Relaxed point defects in NdYGaAlO6 (P-1)

Each is one defect in a periodic cell, named by the atoms that it adds and removes. Nearby atoms may have rearranged, and its site needn't be the most stable one. Unless it was free, the lattice is the bulk crystal's, which may come from another functional.

F in place of one O atom (Al8FGa8Nd8O47Y8, charge +1), loosely relaxed in r2SCAN:
80
Lattice="-10.6194 0.0473 0.014 -5.2753 -5.4033 -7.5694 -5.2954 -5.3862 7.5712" pbc="T T T"
O -11.043 -5.419 -5.612
O -5.745 -5.424 -5.622
Y -13.277 -5.115 -5.61
Y -8 -5.117 -5.644
O -14.355 -6.487 -4.1
O -9.036 -6.511 -4.1
O -4.116 -3.88 -4.072
O -9.44 -3.855 -4.047
Al -13.231 -8.051 -3.769
Al -10.582 -5.374 -3.76
Al -15.893 -5.348 -3.775
Al -7.955 -2.685 -3.768
O -17.042 -6.883 -3.489
O -11.732 -6.889 -3.48
O -6.807 -4.244 -3.464
O -12.121 -4.23 -3.436
Y -7.833 -5.64 -1.986
O -3.029 -2.525 -1.958
Nd -15.919 -8.307 -1.921
Nd -10.643 -8.329 -1.925
O -13.6 -7.888 -1.934
O -8.325 -7.906 -1.919
Y -13.225 -5.61 -1.945
O -15.452 -5.304 -1.935
O -10.091 -5.332 -1.89
Nd -10.666 -2.888 -1.926
Nd -5.341 -2.93 -1.903
O -8.342 -2.537 -1.927
O -17.451 -9.725 -0.397
O -12.155 -9.684 -0.364
O -12.231 -4.254 -0.384
O -11.624 -6.962 -0.266
O -17.027 -6.935 -0.299
O -6.905 -4.326 -0.349
O -6.39 -1.578 -0.299
O -11.7 -1.538 -0.286
Ga -21.18 -10.734 0.015
Ga -18.467 -8.17 -0.022
Ga -13.232 -8.058 0.005
Ga -5.297 -5.399 0.004
Ga -10.701 -5.301 0.011
Ga -7.955 -2.686 0.015
Ga -2.656 -2.685 0.001
Ga -5.294 0.007 -0.005
O -14.798 -9.177 0.297
O -9.475 -9.167 0.302
O -4.212 -3.807 0.309
F -8.989 -6.474 0.424
O -14.31 -6.44 0.374
O -9.497 -3.847 0.376
O -9.03 -1.053 0.393
O -3.709 -1.066 0.373
O -18.156 -8.209 1.93
Nd -15.827 -7.821 1.94
O -11.086 -5.45 1.942
Nd -10.559 -2.407 1.94
Nd -5.234 -2.427 1.928
O -12.886 -8.23 1.959
Nd -10.589 -7.894 1.958
O -5.747 -5.442 1.954
Y -13.343 -5.08 1.954
Y -7.96 -5.042 2.013
O -12.882 -2.815 1.962
O -7.555 -2.806 1.967
O -9.063 -6.514 3.411
O -14.366 -6.49 3.476
O -4.146 -3.858 3.506
O -9.454 -3.829 3.503
Al -7.935 -8.081 3.768
Al -10.599 -5.373 3.781
Al -15.902 -5.348 3.804
Al -13.265 -2.653 3.808
O -17.062 -6.867 4.083
O -11.748 -6.905 4.089
O -6.845 -4.254 4.11
O -12.143 -4.228 4.136
Y -13.196 -5.659 5.633
O -15.441 -5.296 5.637
O -10.112 -5.331 5.612
Y -7.881 -5.651 5.66

F in place of one O atom (Al8FGa8Nd8O47Y8, charge -1), loosely relaxed in r2SCAN:
80
Lattice="-10.6194 0.0473 0.014 -5.2753 -5.4033 -7.5694 -5.2954 -5.3862 7.5712" pbc="T T T"
Y -7.984 -5.121 -5.658
O -11.095 -5.452 -5.614
O -5.732 -5.436 -5.635
Y -13.326 -5.064 -5.622
O -14.369 -6.518 -4.161
O -9.062 -6.522 -4.136
O -4.12 -3.871 -4.091
O -9.426 -3.897 -4.03
Al -15.871 -5.358 -3.778
Al -10.625 -5.398 -3.796
Al -7.958 -2.68 -3.756
Al -7.932 -8.087 -3.749
O -17.052 -6.855 -3.498
O -11.758 -6.93 -3.493
O -12.146 -4.243 -3.458
O -6.784 -4.235 -3.48
Y -7.977 -5.522 -2.077
O -13.672 -7.948 -1.97
O -10.186 -5.378 -1.978
O -15.377 -5.33 -1.955
Nd -15.94 -8.304 -1.947
Nd -10.63 -8.277 -1.882
O -8.307 -7.829 -1.92
Nd -5.308 -2.953 -1.91
O -8.386 -2.585 -1.93
O -2.993 -2.562 -1.937
Y -13.127 -5.669 -1.838
Nd -10.701 -3.001 -1.846
O -6.777 -4.263 -0.484
O -11.853 -6.997 -0.367
O -17.5 -9.743 -0.35
O -12.179 -9.715 -0.336
O -12.16 -4.282 -0.295
O -6.39 -1.58 -0.313
O -11.7 -1.538 -0.278
O -16.71 -7.156 -0.19
Ga -10.559 -10.76 0.008
Ga -18.423 -8.097 -0.025
Ga -13.309 -8.096 0.008
Ga -15.92 -5.393 -0.009
Ga -13.254 -2.673 0.039
Ga -7.926 -2.698 0.012
Ga -5.317 0.004 0.005
F -8.153 -6.215 0.064
Ga -10.547 -5.524 0.242
O -9.483 -9.09 0.291
O -4.195 -3.822 0.313
O -9.475 -3.75 0.329
O -14.784 -9.246 0.378
O -14.304 -6.424 0.418
O -3.719 -1.094 0.37
O -9.003 -1.001 0.361
O -18.175 -8.153 1.949
Nd -5.251 -2.46 1.915
Nd -10.581 -2.422 1.896
O -12.921 -8.226 1.981
Nd -15.82 -7.803 1.968
Nd -10.629 -7.828 1.966
O -5.777 -5.424 1.965
Y -13.427 -5.05 1.962
Y -8.047 -5.091 2.018
O -7.551 -2.859 1.958
O -12.901 -2.788 1.998
O -11.339 -5.38 2.169
O -14.392 -6.481 3.507
O -9.106 -6.519 3.469
O -9.496 -3.849 3.465
O -4.184 -3.837 3.529
Al -7.943 -8.088 3.783
Al -5.324 -5.384 3.817
Al -7.979 -2.665 3.788
Al -10.677 -5.369 3.855
O -17.064 -6.879 4.112
O -6.876 -4.269 4.143
O -11.786 -6.91 4.193
O -12.203 -4.19 4.274
O -10.106 -5.309 5.644
Y -13.237 -5.686 5.688
Y -7.874 -5.673 5.679
O -15.46 -5.251 5.657

F in place of one O atom (Al8FGa8Nd8O47Y8, atomic moments summing to 0.8 μB), loosely relaxed in r2SCAN:
80
Lattice="-10.6194 0.0473 0.014 -5.2753 -5.4033 -7.5694 -5.2954 -5.3862 7.5712" pbc="T T T"
O -11.065 -5.44 -5.603
O -5.749 -5.445 -5.621
Y -13.3 -5.102 -5.596
Y -7.993 -5.119 -5.631
O -14.364 -6.499 -4.115
O -9.049 -6.52 -4.105
O -4.135 -3.863 -4.088
O -9.449 -3.865 -4.042
Al -13.244 -8.055 -3.77
Al -7.924 -8.098 -3.754
Al -10.597 -5.386 -3.764
Al -15.89 -5.346 -3.774
Al -7.957 -2.694 -3.758
O -17.043 -6.877 -3.483
O -11.746 -6.908 -3.474
O -6.816 -4.258 -3.445
O -12.138 -4.242 -3.431
O -13.642 -7.931 -1.952
Y -7.892 -5.626 -1.976
O -3.026 -2.533 -1.95
Nd -15.928 -8.32 -1.926
Nd -10.632 -8.311 -1.903
O -8.31 -7.896 -1.919
Y -13.181 -5.652 -1.89
O -15.415 -5.304 -1.942
O -10.127 -5.348 -1.921
Nd -10.68 -2.94 -1.883
Nd -5.333 -2.945 -1.901
O -8.359 -2.558 -1.92
O -17.47 -9.748 -0.371
O -12.167 -9.702 -0.351
O -6.855 -4.315 -0.387
O -16.858 -7.041 -0.265
O -11.769 -6.975 -0.334
O -12.198 -4.264 -0.349
O -6.387 -1.587 -0.3
O -11.702 -1.541 -0.28
Ga -10.561 -10.772 0.017
Ga -18.434 -8.156 -0.02
Ga -13.277 -8.084 0.009
Ga -15.908 -5.372 0.007
Ga -7.945 -2.69 0.02
Ga -2.649 -2.699 0.012
Ga -5.303 -0.004 0.007
Ga -10.668 -5.382 0.109
F -8.505 -6.365 0.224
O -14.801 -9.209 0.332
O -9.489 -9.118 0.289
O -4.205 -3.813 0.315
O -14.308 -6.433 0.401
O -9.487 -3.806 0.371
O -3.711 -1.077 0.383
O -9.017 -1.026 0.386
O -18.152 -8.213 1.946
Nd -15.822 -7.808 1.942
Nd -10.614 -7.819 1.928
Nd -10.577 -2.419 1.924
Nd -5.237 -2.44 1.928
O -12.901 -8.235 1.973
O -5.75 -5.432 1.968
Y -13.401 -5.06 1.969
Y -7.974 -5.041 2.019
O -12.898 -2.799 1.986
O -7.551 -2.815 1.97
O -11.234 -5.368 2.067
O -9.085 -6.507 3.406
O -14.381 -6.492 3.499
O -4.163 -3.853 3.525
O -9.468 -3.837 3.49
Al -7.949 -8.087 3.773
Al -10.636 -5.368 3.819
Al -5.301 -5.397 3.811
O -17.066 -6.879 4.095
O -11.765 -6.911 4.132
O -6.855 -4.261 4.129
O -12.17 -4.212 4.212
O -10.106 -5.332 5.628
Y -13.218 -5.675 5.661
Y -7.877 -5.664 5.67
O -15.454 -5.285 5.653
